Relaxed structures from a DFT study of these cases:
- a Si vacancy with added 2 H near the interface of SiO2 on Si(001) (model 3)
- a Si vacancy near the interface of SiO2 on Si(001) (model 3)

They can include metastable forms and reference structures, such as a clean host or a free molecule. Learned potentials proposed many of the starting structures, and made any amorphous part.

A periodic cell (H8O69Si132, charge -2), relaxed in r2SCAN:
209
Lattice="10.8886 0 0 0 10.8886 0 0.5359 0.1607 30.0152" pbc="T T T"
O 2.808 8.184 0.138
O 8.318 2.695 0.232
Si 4.387 4.106 0.641
Si 1.653 7.095 0.608
Si 3.927 9.307 0.624
Si 1.283 1.282 0.722
Si 9.135 9.096 0.74
Si 7.243 1.56 0.772
Si 9.431 3.767 0.827
Si 7.447 7.376 0.762
Si 2.81 5.405 1.855
Si 5.571 8.202 1.941
Si 2.827 0.025 1.968
Si 8.319 5.512 1.957
Si 0.084 8.199 1.966
Si 5.667 2.763 2.05
Si 8.292 10.838 2.094
Si 0.038 2.613 2.176
Si 4.224 1.374 3.331
Si 1.484 4.076 3.33
Si 4.218 6.755 3.267
Si 1.452 9.556 3.345
Si 6.98 4.155 3.388
Si 9.709 6.778 3.375
Si 6.836 9.556 3.411
Si 9.625 1.257 3.519
Si 2.847 8.143 4.64
Si 2.853 2.725 4.699
Si 0.154 5.421 4.743
Si 5.557 5.453 4.72
Si 8.274 8.152 4.693
Si 5.528 0.03 4.77
Si 8.283 2.731 4.755
Si 0.141 10.835 4.815
Si 1.498 1.36 6.098
Si 6.91 1.387 6.112
Si 4.21 4.082 6.08
Si 9.669 4.06 6.102
Si 1.516 6.802 6.071
Si 6.924 6.803 6.084
Si 4.168 9.505 6.07
Si 9.627 9.482 6.111
Si 2.858 5.441 7.448
Si 8.29 5.424 7.437
Si 11.015 8.131 7.443
Si 5.549 8.161 7.438
Si 8.281 10.888 7.447
Si 5.558 2.736 7.468
Si 11.014 2.697 7.467
Si 2.837 10.873 7.453
Si 9.644 1.337 8.841
Si 4.195 1.361 8.803
Si 1.503 4.055 8.797
Si 6.941 4.078 8.832
Si 4.215 6.791 8.835
Si 9.666 6.766 8.801
Si 1.469 9.507 8.812
Si 6.9 9.538 8.791
Si 8.281 8.156 10.102
Si 2.867 2.727 10.184
Si 8.276 2.697 10.208
Si 5.576 5.424 10.199
Si 11.032 5.394 10.151
Si 2.835 8.163 10.188
Si 5.561 10.918 10.157
Si 11.015 10.856 10.197
Si 1.517 1.339 11.535
Si 9.681 4.064 11.535
Si 1.496 6.738 11.531
Si 6.968 6.816 11.506
Si 9.614 9.47 11.508
Si 4.187 9.582 11.521
Si 6.835 1.399 11.576
Si 4.282 4.005 11.581
Si 5.589 8.219 12.805
Si 8.223 10.851 12.808
Si 11.036 2.673 12.882
Si 2.925 5.409 12.888
Si 8.283 5.405 12.872
Si 10.917 8.02 12.852
Si 2.852 10.904 12.966
Si 5.704 2.848 13.075
H 7.197 4.399 13.312
Si 9.552 1.321 14.133
Si 1.409 9.389 14.112
Si 1.559 4.036 14.231
Si 4.268 6.904 14.194
Si 6.889 9.531 14.249
Si 4.263 1.419 14.304
Si 9.609 6.696 14.344
H 6.746 5.095 15.168
Si 8.251 2.773 15.424
Si 10.885 10.733 15.358
Si 2.795 8.154 15.522
Si 11.067 5.319 15.625
Si 8.264 8.184 15.629
Si 3.094 2.943 15.709
Si 5.62 10.943 15.669
Si 5.7 5.941 15.786
O 1.084 0.838 16.085
Si 10.062 3.517 16.75
Si 4.007 9.656 16.84
Si 7.386 1.187 16.881
Si 4.22 4.609 16.867
Si 1.776 6.511 16.885
Si 9.42 9.744 16.889
Si 0.861 1.992 17.203
O 2.397 2.553 17.208
Si 6.907 7.257 17.327
O 2.978 5.54 17.446
O 8.352 10.854 17.47
H 3.091 10.576 17.573
O 5.015 3.948 18.137
H 9.719 3.921 18.135
O 6.84 1.987 18.23
O 1.094 7.174 18.222
O 10.018 8.977 18.227
Si 5.364 8.629 18.395
O 0.389 1.192 18.553
Si 6.343 3.385 18.85
O 7.539 4.491 18.911
Si 10.629 7.656 18.937
O 9.565 6.424 18.956
Si 7.976 6.051 19.115
O 5.937 9.907 19.282
O 4.75 7.596 19.551
Si 10.941 1.228 20.114
O 5.881 3.104 20.377
O 9.346 1.178 20.487
O 11.036 8.106 20.451
O 0.674 2.593 20.701
O 7.733 6.348 20.726
O 4.625 0.812 20.846
Si 5.633 10.444 20.768
O 0.697 10.765 20.765
O 3.274 3.024 20.991
Si 4.727 2.382 21.224
Si 4.57 7.707 21.151
O 1.583 4.98 21.422
Si 10.916 9.422 21.375
O 7.029 10.942 21.404
O 3.046 7.29 21.52
Si 8.601 0.264 21.604
Si 1.795 3.358 21.556
O 4.939 9.227 21.604
O 9.334 9.707 21.629
O 5.521 6.7 21.986
Si 7.022 6.136 22.158
Si 2.34 6.085 22.326
O 7.006 4.58 22.644
O 5.196 2.581 22.771
O 0.754 9.156 22.792
O 8.779 0.964 23.053
O 1.574 2.83 23.07
O 3.486 5.252 23.118
O 7.725 6.983 23.36
O 1.361 6.693 23.458
Si 6.217 3.527 23.594
H 2.048 3.25 23.795
Si 0.67 8.06 23.964
O 10.038 7.719 24.311
O 7.216 2.567 24.431
Si 8.098 1.21 24.483
O 5.365 4.388 24.677
Si 3.934 5.126 24.652
Si 8.58 7.215 24.708
O 7.185 10.806 24.906
O 2.767 4.204 25.316
O 4.036 6.581 25.336
O 1.378 8.633 25.285
O 9.312 1.429 25.532
O 8.692 5.808 25.524
O 7.954 8.369 25.671
O 5.437 8.831 25.719
Si 6.883 9.562 25.911
H 2.843 10.608 25.875
O 0.754 2.691 26.149
Si 4.545 7.663 26.427
Si 2.153 9.445 26.443
Si 10.155 2.232 26.643
Si 2.033 3.566 26.605
O 9.353 3.606 26.983
Si 8.958 5.183 26.995
O 3.255 8.407 27.068
O 3.108 2.608 27.334
O 5.279 4.146 27.419
O 6.925 10.188 27.411
O 5.405 6.829 27.529
O 1.623 4.784 27.573
O 1.097 9.965 27.555
O 5.362 1.437 27.736
O 10.175 6.025 27.688
O 7.595 5.343 27.841
O 10.358 1.191 27.875
Si 4.558 2.812 28.017
Si 6.011 5.436 28.106
Si 6.144 0.223 28.491
Si 0.571 5.52 28.555
Si 11.02 10.766 28.58
O 9.909 9.739 29.171
O 1.37 6.717 29.285
H 7.692 7.307 29.342
O 5.092 10.174 29.289
O 7.208 0.921 29.474
O 4.402 3.107 29.599
O 10.902 4.428 29.595
H 2.336 2.374 29.732
O 5.745 5.351 29.706
O 0.95 0.333 29.888

A periodic cell (H8O69Si132, charge +1, net moment 1 μB), relaxed in r2SCAN:
209
Lattice="10.8886 0 0 0 10.8886 0 0.5359 0.1607 30.0152" pbc="T T T"
O 8.316 2.658 0.25
O 2.808 8.147 0.156
Si 4.384 4.075 0.636
Si 1.652 7.059 0.614
Si 3.925 9.273 0.628
Si 1.272 1.244 0.721
Si 7.24 1.521 0.778
Si 9.429 3.732 0.83
Si 7.443 7.333 0.779
Si 9.125 9.06 0.75
Si 2.81 5.371 1.862
Si 5.567 8.166 1.95
Si 8.317 5.469 1.971
Si 0.079 8.162 1.971
Si 2.817 10.873 1.973
Si 5.66 2.722 2.052
Si 8.287 10.802 2.107
Si 0.039 2.582 2.181
Si 4.22 1.331 3.331
Si 1.485 4.041 3.333
Si 4.215 6.717 3.273
Si 6.979 4.103 3.399
Si 9.71 6.737 3.381
Si 1.447 9.514 3.352
Si 6.833 9.515 3.42
Si 9.627 1.223 3.523
Si 2.851 2.682 4.696
Si 0.154 5.38 4.749
Si 5.554 5.408 4.716
Si 2.839 8.1 4.651
Si 8.272 8.109 4.694
Si 8.284 2.681 4.777
Si 0.137 10.794 4.818
Si 5.521 10.874 4.778
Si 1.501 1.315 6.093
Si 6.909 1.324 6.132
Si 4.211 4.035 6.074
Si 9.678 4.02 6.118
Si 1.509 6.756 6.085
Si 6.926 6.75 6.078
Si 9.624 9.438 6.11
Si 4.164 9.459 6.079
Si 2.863 5.387 7.449
Si 8.292 5.389 7.447
Si 5.547 8.096 7.428
Si 11.003 8.095 7.447
Si 0.14 2.645 7.473
Si 5.554 2.69 7.466
Si 2.829 10.83 7.458
Si 8.276 10.813 7.471
Si 4.192 1.32 8.803
Si 9.653 1.28 8.834
Si 1.519 4.006 8.809
Si 6.942 4.028 8.822
Si 4.213 6.744 8.834
Si 9.647 6.75 8.818
Si 6.896 9.428 8.809
Si 1.458 9.466 8.814
Si 11.038 5.376 10.115
Si 5.532 10.815 10.118
Si 2.868 2.662 10.217
Si 8.291 2.651 10.185
Si 5.589 5.378 10.194
Si 2.831 8.118 10.173
Si 8.245 8.068 10.2
Si 10.998 10.796 10.208
Si 6.889 1.24 11.485
Si 9.71 4.036 11.483
Si 1.5 6.699 11.506
Si 4.174 9.517 11.524
Si 1.501 1.271 11.551
Si 4.274 4.014 11.585
Si 6.928 6.681 11.626
Si 9.591 9.441 11.554
Si 11.055 2.683 12.841
Si 10.905 7.965 12.816
Si 5.557 8.185 12.849
Si 5.598 2.563 12.929
Si 2.926 5.423 12.9
Si 8.254 10.858 12.918
Si 8.329 5.244 12.962
Si 2.812 10.816 12.983
Si 7.497 3.317 14.113
Si 1.226 9.428 14.112
Si 9.423 1.712 14.241
Si 1.562 4.032 14.186
Si 4.098 7.014 14.227
Si 9.641 6.646 14.337
Si 6.888 9.478 14.295
Si 4.198 1.314 14.389
H 6.604 5.48 14.844
Si 10.697 10.82 15.367
H 7.159 3.515 15.55
Si 11.01 5.205 15.621
Si 2.516 8.119 15.55
Si 8.267 8.098 15.622
Si 3.049 2.933 15.676
Si 5.584 6.062 15.747
Si 5.481 10.746 15.741
O 1.072 0.665 16.131
Si 10.009 3.176 16.237
Si 4.244 4.564 16.794
Si 1.709 6.375 16.95
Si 3.795 9.527 16.867
Si 9.355 9.664 16.912
Si 0.828 1.902 17.164
O 2.321 2.547 17.153
H 8.889 3.216 17.197
Si 6.927 7.195 17.323
O 3.012 5.488 17.413
O 8.217 10.643 17.638
Si 6.727 0.368 17.708
H 3.057 10.508 17.713
O 5.098 3.859 17.995
O 10.113 8.899 18.147
O 1.108 7.024 18.318
Si 5.333 8.565 18.272
O 6.764 1.844 18.355
O 11.2 1.253 18.545
Si 6.363 3.358 18.846
O 7.628 4.385 18.796
O 9.556 6.388 18.953
Si 10.646 7.604 18.973
O 5.929 10.186 18.977
Si 7.988 5.957 19.121
O 4.906 7.66 19.556
Si 10.963 1.318 20.135
O 5.875 3.276 20.37
O 9.379 1.321 20.525
O 11.018 8.147 20.452
O 0.741 2.693 20.621
Si 5.635 10.635 20.621
O 4.63 0.984 20.656
O 7.685 6.219 20.7
O 0.693 10.823 20.736
O 3.287 3.171 20.984
O 7.063 0.183 21.154
Si 4.723 2.519 21.209
Si 4.648 7.808 21.154
O 1.605 5.113 21.394
O 4.975 9.391 21.386
Si 10.893 9.486 21.36
Si 1.796 3.49 21.541
O 3.131 7.38 21.482
O 9.301 9.784 21.53
Si 8.607 0.355 21.578
O 5.627 6.908 22.049
Si 7.06 6.16 22.201
Si 2.387 6.193 22.316
O 5.217 2.571 22.742
O 6.924 4.628 22.707
O 0.684 9.245 22.789
O 1.529 2.932 23.025
O 8.672 0.969 23.051
O 3.516 5.337 23.105
O 7.904 6.982 23.307
O 1.419 6.83 23.424
Si 6.175 3.53 23.645
H 1.921 3.348 23.802
Si 0.71 8.166 23.99
O 10.12 7.763 24.432
Si 8.047 1.206 24.52
O 7.179 2.574 24.465
O 5.272 4.338 24.71
Si 3.876 5.138 24.666
Si 8.647 7.225 24.733
O 7.136 10.8 24.916
O 1.495 8.793 25.228
O 2.667 4.226 25.263
O 4.003 6.569 25.379
O 9.291 1.415 25.525
O 8.713 5.807 25.526
O 7.937 8.367 25.64
O 5.417 8.804 25.732
Si 6.858 9.543 25.922
H 2.933 10.689 26.064
O 0.737 2.656 26.151
Si 4.527 7.65 26.469
Si 2.198 9.499 26.503
Si 2.011 3.549 26.589
Si 10.135 2.21 26.65
O 9.34 3.59 26.981
Si 8.962 5.171 27.001
O 3.244 8.398 27.113
O 3.13 2.614 27.276
O 5.302 4.129 27.428
O 6.916 10.161 27.421
O 1.619 4.751 27.582
O 5.396 6.815 27.56
O 1.071 9.943 27.576
O 5.358 1.417 27.75
O 10.181 6.005 27.698
O 7.6 5.348 27.842
O 10.324 1.164 27.88
Si 4.56 2.8 28.005
Si 6.018 5.422 28.121
Si 6.135 0.198 28.499
Si 0.57 5.49 28.562
Si 10.987 10.743 28.592
O 9.882 9.709 29.187
O 1.373 6.68 29.3
O 5.084 10.147 29.3
H 7.692 7.263 29.36
O 7.203 0.882 29.49
O 4.377 3.095 29.589
O 10.896 4.399 29.605
H 2.338 2.321 29.723
O 5.759 5.321 29.724
O 0.905 0.309 29.913

A periodic cell (H8O69Si132, net moment 2 μB), relaxed in r2SCAN:
209
Lattice="10.8886 0 0 0 10.8886 0 0.5359 0.1607 30.0152" pbc="T T T"
O 2.812 8.187 0.14
O 8.322 2.7 0.233
Si 4.392 4.109 0.628
Si 1.656 7.098 0.594
Si 3.932 9.309 0.613
Si 1.284 1.279 0.708
Si 9.135 9.094 0.729
Si 7.247 1.561 0.759
Si 9.437 3.769 0.817
Si 7.45 7.372 0.752
Si 2.813 5.407 1.841
Si 5.576 8.202 1.929
Si 2.831 0.027 1.957
Si 5.673 2.766 2.04
Si 8.324 5.513 1.95
Si 0.087 8.202 1.954
Si 8.296 10.838 2.081
Si 0.046 2.616 2.165
Si 4.221 6.755 3.25
Si 4.229 1.377 3.315
Si 1.488 4.08 3.315
Si 1.455 9.558 3.33
Si 6.985 4.154 3.38
Si 9.714 6.781 3.362
Si 6.84 9.556 3.396
Si 9.631 1.257 3.502
Si 2.849 8.143 4.622
Si 2.856 2.726 4.68
Si 8.291 2.727 4.741
Si 0.16 5.424 4.727
Si 5.558 5.455 4.703
Si 8.278 8.155 4.677
Si 5.531 0.03 4.752
Si 0.143 10.834 4.8
Si 4.172 9.505 6.047
Si 1.502 1.36 6.075
Si 6.916 1.381 6.094
Si 4.211 4.083 6.061
Si 9.677 4.061 6.084
Si 1.518 6.805 6.055
Si 6.929 6.803 6.064
Si 9.632 9.481 6.096
Si 0.136 2.699 7.445
Si 5.562 2.735 7.439
Si 2.862 5.444 7.432
Si 8.297 5.427 7.416
Si 11.017 8.131 7.429
Si 5.553 8.16 7.411
Si 2.833 10.867 7.426
Si 8.286 10.884 7.433
Si 9.656 1.34 8.813
Si 4.196 1.357 8.763
Si 1.5 4.065 8.782
Si 6.943 4.079 8.798
Si 4.216 6.804 8.81
Si 9.666 6.767 8.787
Si 1.471 9.507 8.795
Si 6.909 9.519 8.77
Si 2.858 2.71 10.142
Si 11.028 5.404 10.146
Si 8.281 8.14 10.101
Si 5.536 10.883 10.106
Si 8.289 2.708 10.168
Si 5.591 5.439 10.16
Si 2.833 8.162 10.171
Si 11.013 10.856 10.174
Si 1.517 1.339 11.508
Si 6.878 1.329 11.475
Si 4.227 4.069 11.504
Si 9.672 4.062 11.531
Si 1.498 6.747 11.524
Si 6.953 6.802 11.521
Si 9.621 9.466 11.488
Si 4.186 9.568 11.511
Si 10.946 8.058 12.839
Si 5.585 8.221 12.813
Si 8.212 10.821 12.794
Si 5.527 2.664 12.86
Si 11.069 2.702 12.853
Si 2.921 5.434 12.899
Si 8.361 5.481 12.857
Si 2.847 10.904 12.944
H 6.46 3.537 13.643
Si 9.592 1.311 14.039
Si 1.415 9.426 14.126
Si 1.568 4.045 14.234
Si 4.274 6.913 14.21
Si 9.643 6.757 14.349
Si 6.893 9.521 14.262
Si 4.215 1.386 14.36
H 6.765 5.1 15.11
Si 10.871 10.757 15.387
Si 2.8 8.181 15.537
Si 8.47 2.595 15.598
Si 11.105 5.378 15.604
Si 3.085 2.968 15.734
Si 8.268 8.192 15.652
Si 5.597 10.908 15.684
Si 5.729 5.941 15.787
O 1.056 0.902 16.069
Si 10.149 3.638 16.828
Si 4.237 4.625 16.879
Si 1.794 6.547 16.908
Si 3.992 9.657 16.886
Si 9.412 9.748 16.921
Si 7.291 1.124 16.969
Si 0.871 2.004 17.244
O 2.402 2.566 17.23
Si 6.914 7.253 17.347
O 3.002 5.571 17.435
O 8.321 10.838 17.501
H 3.075 10.605 17.578
O 5.016 3.964 18.145
H 9.733 4.012 18.193
O 1.093 7.178 18.237
O 10.037 8.985 18.23
O 6.79 1.993 18.26
Si 5.365 8.627 18.428
O 0.355 1.195 18.551
Si 6.327 3.407 18.896
O 7.546 4.487 18.895
O 9.562 6.439 18.96
Si 10.634 7.666 18.97
Si 7.98 6.048 19.148
O 5.941 9.918 19.277
O 4.761 7.588 19.561
Si 10.939 1.238 20.136
O 5.868 3.14 20.409
O 9.346 1.19 20.496
O 11.041 8.123 20.468
O 0.686 2.615 20.665
O 7.725 6.332 20.739
O 4.639 0.831 20.829
Si 5.638 10.456 20.777
O 0.706 10.775 20.763
O 3.269 3.026 21.005
Si 4.567 7.709 21.171
Si 4.718 2.39 21.257
O 1.583 4.996 21.412
Si 10.928 9.44 21.403
O 7.038 10.945 21.395
O 3.043 7.296 21.515
Si 8.605 0.277 21.627
Si 1.787 3.375 21.562
O 4.935 9.236 21.593
O 9.345 9.724 21.639
O 5.524 6.707 21.995
Si 7.017 6.131 22.188
Si 2.336 6.093 22.334
O 6.995 4.575 22.657
O 5.197 2.57 22.795
O 0.772 9.173 22.808
O 8.774 0.985 23.063
O 1.533 2.839 23.061
O 3.483 5.258 23.117
O 7.731 6.986 23.365
O 1.355 6.704 23.455
Si 6.212 3.525 23.623
H 1.99 3.243 23.807
Si 0.673 8.07 23.98
O 10.035 7.737 24.301
Si 8.095 1.212 24.505
O 7.213 2.57 24.456
O 5.353 4.394 24.687
Si 3.921 5.13 24.658
Si 8.586 7.22 24.717
O 7.185 10.801 24.902
O 2.752 4.201 25.305
O 4.021 6.584 25.341
O 1.378 8.632 25.302
O 9.311 1.423 25.547
O 8.704 5.808 25.522
O 7.955 8.368 25.678
O 5.437 8.828 25.712
Si 6.881 9.559 25.91
H 2.842 10.616 25.873
O 0.752 2.688 26.151
Si 4.542 7.667 26.428
Si 2.159 9.454 26.451
Si 2.03 3.565 26.604
Si 10.155 2.233 26.653
O 9.354 3.608 26.99
Si 8.961 5.185 26.995
O 3.261 8.418 27.078
O 3.11 2.612 27.332
O 5.279 4.151 27.42
O 6.925 10.188 27.409
O 5.405 6.834 27.529
O 1.627 4.787 27.572
O 1.107 9.975 27.567
O 5.366 1.443 27.733
O 10.175 6.03 27.69
O 7.597 5.349 27.839
O 10.36 1.2 27.891
Si 4.559 2.815 28.011
Si 6.013 5.441 28.1
Si 6.146 0.227 28.481
Si 0.574 5.526 28.546
Si 11.019 10.768 28.582
O 9.906 9.735 29.166
O 1.373 6.723 29.28
H 7.696 7.298 29.335
O 5.095 10.181 29.287
O 7.21 0.921 29.472
O 4.403 3.105 29.599
O 10.913 4.438 29.599
H 2.333 2.363 29.709
O 5.75 5.356 29.705
O 0.933 0.323 29.91

A periodic cell (H8O69Si132), relaxed in r2SCAN:
209
Lattice="10.8886 0 0 0 10.8886 0 0.5359 0.1607 30.0152" pbc="T T T"
O 8.31 2.655 0.248
O 2.801 8.146 0.152
Si 4.376 4.073 0.64
Si 1.646 7.058 0.618
Si 3.92 9.27 0.63
Si 1.266 1.244 0.726
Si 9.119 9.057 0.749
Si 7.233 1.52 0.78
Si 9.422 3.729 0.832
Si 7.436 7.33 0.78
Si 2.801 5.368 1.864
Si 8.31 5.466 1.974
Si 0.072 8.159 1.973
Si 5.56 8.163 1.952
Si 2.81 10.869 1.975
Si 5.652 2.719 2.054
Si 8.278 10.797 2.105
Si 10.92 2.579 2.185
Si 4.212 1.328 3.336
Si 1.476 4.038 3.338
Si 4.207 6.714 3.276
Si 6.97 4.099 3.402
Si 9.702 6.734 3.385
Si 1.44 9.51 3.355
Si 6.826 9.512 3.423
Si 9.617 1.216 3.523
Si 2.842 2.679 4.702
Si 5.545 5.403 4.721
Si 2.831 8.095 4.654
Si 8.264 8.106 4.7
Si 8.273 2.672 4.777
Si 0.145 5.375 4.755
Si 0.126 10.79 4.821
Si 5.513 10.87 4.782
Si 1.488 1.312 6.097
Si 6.899 1.32 6.138
Si 4.202 4.031 6.081
Si 9.665 4.01 6.117
Si 6.917 6.746 6.082
Si 1.501 6.752 6.09
Si 9.616 9.434 6.117
Si 4.155 9.455 6.082
Si 8.282 5.377 7.447
Si 5.538 8.093 7.433
Si 11.013 2.64 7.479
Si 5.544 2.686 7.474
Si 2.853 5.383 7.457
Si 10.995 8.087 7.455
Si 2.816 10.825 7.458
Si 8.267 10.81 7.479
Si 4.176 1.312 8.806
Si 9.643 1.277 8.847
Si 1.502 4.003 8.813
Si 6.934 4.023 8.832
Si 4.207 6.74 8.841
Si 9.638 6.733 8.816
Si 6.888 9.423 8.816
Si 1.45 9.462 8.82
Si 11.024 5.366 10.129
Si 5.523 10.818 10.12
Si 8.278 2.645 10.2
Si 2.846 2.656 10.218
Si 5.58 5.375 10.203
Si 2.824 8.116 10.18
Si 8.244 8.053 10.194
Si 10.986 10.787 10.219
Si 6.871 1.233 11.494
Si 9.697 4.027 11.505
Si 1.485 6.704 11.514
Si 4.167 9.519 11.529
Si 1.48 1.272 11.566
Si 4.247 4.012 11.58
Si 6.928 6.678 11.634
Si 9.569 9.428 11.55
Si 10.893 7.972 12.823
Si 5.565 8.194 12.848
Si 5.582 2.588 12.922
Si 11.034 2.671 12.874
Si 2.913 5.424 12.901
Si 8.289 10.89 12.908
Si 8.312 5.231 12.98
Si 2.801 10.814 12.989
Si 7.497 3.274 14.103
Si 1.222 9.425 14.132
Si 1.553 4.038 14.197
Si 4.113 7.011 14.22
Si 9.414 1.691 14.284
Si 9.646 6.637 14.343
Si 6.913 9.495 14.263
Si 4.195 1.327 14.376
H 6.63 5.481 14.837
Si 10.727 10.85 15.376
H 7.134 3.509 15.533
Si 2.543 8.123 15.539
Si 11.022 5.216 15.65
Si 8.289 8.121 15.606
Si 3.057 2.943 15.673
Si 5.608 6.066 15.734
Si 5.506 10.762 15.712
O 1.105 0.691 16.148
Si 10.022 3.191 16.245
Si 4.256 4.577 16.78
Si 3.822 9.54 16.84
Si 1.728 6.395 16.942
Si 9.394 9.674 16.904
Si 0.848 1.94 17.167
O 2.356 2.563 17.163
H 8.981 3.27 17.294
Si 6.954 7.206 17.306
O 3.033 5.507 17.413
O 8.239 10.65 17.632
Si 6.752 0.379 17.68
H 3.09 10.51 17.703
O 5.105 3.866 17.987
Si 5.351 8.566 18.243
O 10.098 8.896 18.172
O 1.132 7.045 18.321
O 6.773 1.847 18.356
O 0.361 1.258 18.556
Si 6.368 3.363 18.833
O 7.627 4.394 18.81
O 9.579 6.377 18.965
Si 10.659 7.603 18.972
O 5.944 10.188 18.965
Si 8.004 5.966 19.109
O 4.91 7.664 19.534
Si 10.969 1.315 20.128
O 5.869 3.278 20.36
O 9.378 1.308 20.507
O 11.03 8.138 20.462
O 4.631 0.98 20.648
Si 5.64 10.633 20.595
O 0.719 2.691 20.656
O 7.699 6.235 20.695
O 0.691 10.823 20.751
O 3.28 3.16 20.987
Si 4.653 7.81 21.127
O 7.058 0.183 21.159
Si 4.721 2.515 21.193
O 1.606 5.11 21.399
O 4.979 9.391 21.371
Si 10.891 9.48 21.357
Si 1.792 3.486 21.548
O 3.137 7.378 21.469
O 9.297 9.775 21.526
Si 8.606 0.348 21.561
O 5.627 6.909 22.032
Si 7.061 6.166 22.184
Si 2.396 6.195 22.306
O 5.217 2.573 22.731
O 6.926 4.633 22.695
O 0.67 9.245 22.798
O 8.681 0.963 23.038
O 1.538 2.942 23.042
O 3.524 5.339 23.1
O 7.891 6.984 23.309
O 1.435 6.834 23.421
Si 6.177 3.532 23.626
H 1.943 3.365 23.808
Si 0.708 8.158 23.986
O 7.185 2.575 24.446
O 10.123 7.733 24.43
Si 8.053 1.207 24.502
O 5.279 4.334 24.702
Si 3.886 5.139 24.659
Si 8.642 7.22 24.729
O 7.141 10.805 24.913
O 1.482 8.784 25.235
O 2.675 4.234 25.267
O 4.015 6.569 25.373
O 9.295 1.419 25.511
O 8.695 5.805 25.53
O 7.948 8.374 25.637
O 5.425 8.805 25.729
Si 6.865 9.548 25.918
O 0.738 2.662 26.147
H 2.926 10.683 26.053
Si 4.535 7.65 26.464
Si 2.195 9.494 26.5
Si 10.136 2.209 26.641
Si 2.012 3.554 26.587
O 9.338 3.586 26.975
Si 8.957 5.167 27.001
O 3.249 8.397 27.106
O 3.128 2.614 27.273
O 5.299 4.128 27.426
O 6.916 10.165 27.417
O 1.616 4.751 27.583
O 5.401 6.814 27.556
O 1.076 9.94 27.58
O 5.351 1.414 27.747
O 10.178 6.002 27.692
O 7.599 5.338 27.849
O 10.325 1.158 27.866
Si 4.557 2.799 28.005
Si 6.016 5.418 28.123
Si 6.131 0.197 28.499
Si 0.564 5.488 28.564
Si 10.985 10.741 28.591
O 9.88 9.706 29.182
O 1.366 6.679 29.299
O 5.081 10.142 29.297
H 7.685 7.26 29.361
O 7.197 0.885 29.486
O 4.372 3.095 29.586
O 10.886 4.396 29.601
H 2.333 2.321 29.728
O 5.749 5.319 29.724
O 0.898 0.314 29.909
